Relaxed surfaces of TaWV (P4/nmm)

Miller indices refer to the conventional cell with roughly a = 3.1 Å, c = 9.4 Å. A slab's termination, or an adsorbate's site, needn't be the most stable one. Unless it was free, the lattice is the bulk crystal's, which may come from another functional.

A (001) slab (4 Ta, 4 V and 4 W atoms), relaxed in r2SCAN:
12
Lattice="3.1543 0 0 0 3.1543 0 0 0 32.3527" pbc="T T F"
V 0.789 0.789 7.543
W 2.366 2.366 8.844
Ta 0.789 0.789 10.526
Ta 2.366 2.366 12.333
W 0.789 0.789 13.963
V 2.366 2.366 15.414
V 0.789 0.789 16.939
W 2.366 2.366 18.39
Ta 0.789 0.789 20.019
Ta 2.366 2.366 21.827
W 0.789 0.789 23.508
V 2.366 2.366 24.809

A (110) slab (10 Ta, 10 V and 10 W atoms), relaxed in r2SCAN:
30
Lattice="4.4608 0 0 0 9.4901 0 0 0 23.8217" pbc="T T F"
Ta 2.23 0.953 7.44
Ta 0 8.537 7.44
W 0 2.546 7.534
W 2.23 6.944 7.534
V 2.23 3.973 7.684
V 0 5.517 7.684
Ta 0 0.866 9.634
Ta 2.23 8.624 9.634
W 2.23 2.488 9.695
V 0 3.975 9.731
V 2.23 5.515 9.731
W 0 7.002 9.695
Ta 2.23 0.877 11.911
W 0 2.509 11.911
V 2.23 3.983 11.911
V 0 5.507 11.911
W 2.23 6.981 11.911
Ta 0 8.613 11.911
W 2.23 2.488 14.127
V 0 3.975 14.09
V 2.23 5.515 14.09
W 0 7.002 14.127
Ta 0 0.866 14.187
Ta 2.23 8.624 14.187
V 2.23 3.973 16.138
V 0 5.517 16.138
W 0 2.546 16.288
W 2.23 6.944 16.288
Ta 2.23 0.953 16.381
Ta 0 8.537 16.381

A (103) slab (10 Ta, 10 V and 10 W atoms), relaxed in r2SCAN:
30
Lattice="3.1543 0 0 0 13.4018 0 0 0 24.0666" pbc="T T F"
Ta 2.366 6.664 7.456
W 0.789 4.416 7.598
Ta 0.789 9.116 7.561
W 2.366 11.305 7.697
V 2.366 2.143 7.78
V 0.789 13.255 7.838
W 0.789 2.129 9.728
Ta 2.366 4.471 9.735
Ta 0.789 6.839 9.788
W 2.366 9.093 9.845
V 0.789 11.159 9.881
V 2.366 13.295 9.855
Ta 2.366 2.174 11.987
V 0.789 9.007 12.018
V 2.366 11.154 12.049
W 0.789 13.289 11.983
Ta 0.789 4.585 12.08
W 2.366 6.872 12.084
V 0.789 6.865 14.211
V 2.366 9.002 14.186
W 0.789 11.068 14.221
Ta 0.789 2.288 14.332
W 2.366 4.63 14.338
Ta 2.366 13.321 14.279
V 2.366 6.906 16.228
V 0.789 4.615 16.286
W 0.789 8.856 16.37
W 2.366 2.343 16.468
Ta 2.366 11.045 16.506
Ta 0.789 0.095 16.61

A (102) slab (10 Ta, 10 V and 10 W atoms), relaxed in r2SCAN:
30
Lattice="3.1543 0 0 0 11.3956 0 0 0 27.5664" pbc="T T F"
V 0.789 2.793 7.931
W 2.366 0.865 8.073
Ta 0.789 10.07 8.289
Ta 2.366 7.677 8.606
W 0.789 5.48 9.153
V 2.366 3.236 9.777
V 0.789 1.108 10.232
W 2.366 10.465 10.552
Ta 0.789 8.239 10.886
Ta 2.366 5.906 11.28
W 0.789 3.643 11.807
V 2.366 1.504 12.332
V 0.789 10.78 12.723
W 2.366 8.704 13.158
Ta 0.789 6.462 13.578
Ta 2.366 4.106 13.989
W 0.789 1.864 14.408
V 2.366 11.184 14.844
V 0.789 9.064 15.235
W 2.366 6.924 15.759
Ta 0.789 4.661 16.286
Ta 2.366 2.329 16.681
W 0.789 0.103 17.014
V 2.366 9.459 17.335
V 0.789 7.332 17.79
W 2.366 5.088 18.414
Ta 0.789 2.89 18.96
Ta 2.366 0.498 19.277
W 0.789 9.703 19.493
V 2.366 7.774 19.636

A (101) slab (10 Ta, 10 V and 10 W atoms), relaxed in r2SCAN:
30
Lattice="3.1543 0 0 0 10.0006 0 0 0 29.7627" pbc="T T F"
W 2.366 2.082 7.861
Ta 0.789 9.855 8.385
V 2.366 4.464 8.587
Ta 2.366 7.56 9.222
V 0.789 2.61 9.691
W 0.789 5.469 10.276
W 2.366 0.651 10.469
Ta 0.789 8.618 11.356
V 2.366 3.526 11.512
Ta 2.366 6.47 12.307
V 0.789 1.532 12.48
W 0.789 4.41 13.34
W 2.366 9.651 13.427
V 2.366 2.487 14.398
Ta 0.789 7.608 14.412
V 0.789 0.549 15.365
Ta 2.366 5.428 15.351
W 0.789 3.386 16.336
W 2.366 8.627 16.422
V 2.366 1.504 17.282
Ta 0.789 6.567 17.456
V 0.789 9.511 18.251
Ta 2.366 4.419 18.407
W 0.789 2.385 19.293
W 2.366 7.568 19.487
V 2.366 0.427 20.071
Ta 0.789 5.477 20.541
V 0.789 8.573 21.176
Ta 2.366 3.182 21.377
W 0.789 0.954 21.902

A (203) slab (16 Ta, 16 V and 16 W atoms), relaxed in r2SCAN:
48
Lattice="3.1543 0 0 0 21.2084 0 0 0 26.7507" pbc="T T F"
W 2.366 1.392 7.91
Ta 0.789 20.334 8.219
V 0.789 13.195 8.58
Ta 2.366 17.966 8.816
V 2.366 3.726 8.908
W 2.366 11.299 8.889
Ta 0.789 9.146 9.315
W 0.789 15.865 9.593
V 0.789 1.759 9.77
Ta 2.366 6.783 9.885
V 2.366 13.78 10.42
W 2.366 20.919 10.359
W 0.789 4.562 10.678
V 0.789 11.754 11.029
Ta 0.789 18.755 11.023
W 2.366 9.755 11.532
V 2.366 2.478 11.666
Ta 2.366 16.538 11.714
Ta 0.789 7.595 12.113
V 0.789 0.364 12.409
W 0.789 14.393 12.458
Ta 2.366 5.319 12.8
V 2.366 12.355 13.105
W 2.366 19.526 13.173
W 0.789 3.138 13.578
V 0.789 10.309 13.646
Ta 0.789 17.346 13.951
V 2.366 1.092 14.342
W 2.366 8.272 14.293
Ta 2.366 15.07 14.638
Ta 0.789 6.127 15.037
V 0.789 20.186 15.085
W 0.789 12.909 15.219
Ta 2.366 3.91 15.727
V 2.366 10.91 15.722
W 2.366 18.103 16.073
V 0.789 8.885 16.33
W 0.789 1.745 16.391
Ta 0.789 15.881 16.865
V 2.366 20.905 16.98
W 2.366 6.8 17.158
Ta 2.366 13.519 17.436
V 0.789 18.938 17.843
Ta 0.789 4.699 17.935
W 0.789 11.365 17.862
V 2.366 9.469 18.171
Ta 2.366 2.331 18.531
W 0.789 0.064 18.841

A (111) slab (10 Ta, 10 V and 10 W atoms), relaxed in r2SCAN:
30
Lattice="4.4608 0 0 2.2304 9.7487 0 0 0 25.3462" pbc="T T F"
Ta 4.461 0.874 7.622
W 2.23 2.405 7.985
V 4.461 3.664 8.421
V 2.23 5.149 8.75
W 4.461 6.528 8.912
Ta 2.23 8.099 9.151
Ta 2.23 0.095 9.449
W 4.461 1.687 10.037
V 2.23 3.122 10.401
V 4.461 4.617 10.772
W 2.23 6.074 11.061
Ta 4.461 7.65 11.361
Ta 2.23 9.318 11.755
W 2.23 1.153 12.141
V 4.461 2.609 12.49
V 2.23 4.078 12.857
W 4.461 5.534 13.206
Ta 2.23 7.117 13.591
Ta 4.461 8.785 13.985
W 4.461 0.613 14.285
V 2.23 2.07 14.574
V 4.461 3.565 14.945
W 2.23 5 15.309
Ta 4.461 6.592 15.897
Ta 2.23 8.337 16.195
W 2.23 0.159 16.434
V 4.461 1.538 16.596
V 2.23 3.023 16.925
W 4.461 4.282 17.361
Ta 2.23 5.813 17.724

A (210) slab (16 Ta, 16 V and 16 W atoms), relaxed in r2SCAN:
48
Lattice="7.0532 0 0 0 9.4901 0 0 0 25.4798" pbc="T T F"
Ta 0.38 8.556 7.606
W 0.317 2.684 7.755
V 0.39 5.496 7.808
Ta 2.413 0.965 8.112
W 2.389 6.983 8.208
V 2.389 4.014 8.376
Ta 4.513 8.605 8.741
W 4.524 2.565 8.854
V 4.457 5.533 8.97
Ta 6.666 0.898 9.519
W 6.659 7.021 9.57
V 6.706 4.003 9.68
Ta 1.758 8.655 10.239
W 1.757 2.497 10.315
V 1.753 5.531 10.35
Ta 3.875 0.883 10.931
V 3.87 3.991 11.014
W 3.866 7.002 10.952
W 5.978 2.51 11.705
V 5.973 5.523 11.719
Ta 5.97 8.622 11.668
Ta 1.052 0.884 12.41
V 1.057 3.989 12.425
W 1.048 6.985 12.386
W 3.184 2.506 13.094
V 3.175 5.501 13.055
Ta 3.18 8.606 13.07
Ta 5.315 0.868 13.812
V 5.312 3.967 13.76
W 5.308 6.98 13.775
W 0.366 2.488 14.528
V 0.362 5.499 14.465
Ta 0.357 8.607 14.548
V 2.479 3.959 15.13
Ta 2.474 0.835 15.241
W 2.475 6.993 15.165
V 4.579 5.487 15.799
W 4.626 2.469 15.909
Ta 4.619 8.592 15.961
V 6.828 3.957 16.51
W 6.761 6.925 16.625
Ta 6.772 0.885 16.739
V 1.843 5.476 17.104
W 1.843 2.507 17.272
Ta 1.819 8.525 17.368
V 3.842 3.994 17.672
W 3.915 6.806 17.725
Ta 3.852 0.934 17.874
